Relaxed crystal structures

Mn2Be (I4/mcm), no spin, relaxed in r2SCAN:
{"group": "I4/mcm", "cell": {"a": 5.16, "c": 4.184}, "sites": [["Mn", "8h", 0.1546, 0.6546, 0], ["Be", "4a", 0, 0, 0.25]]}
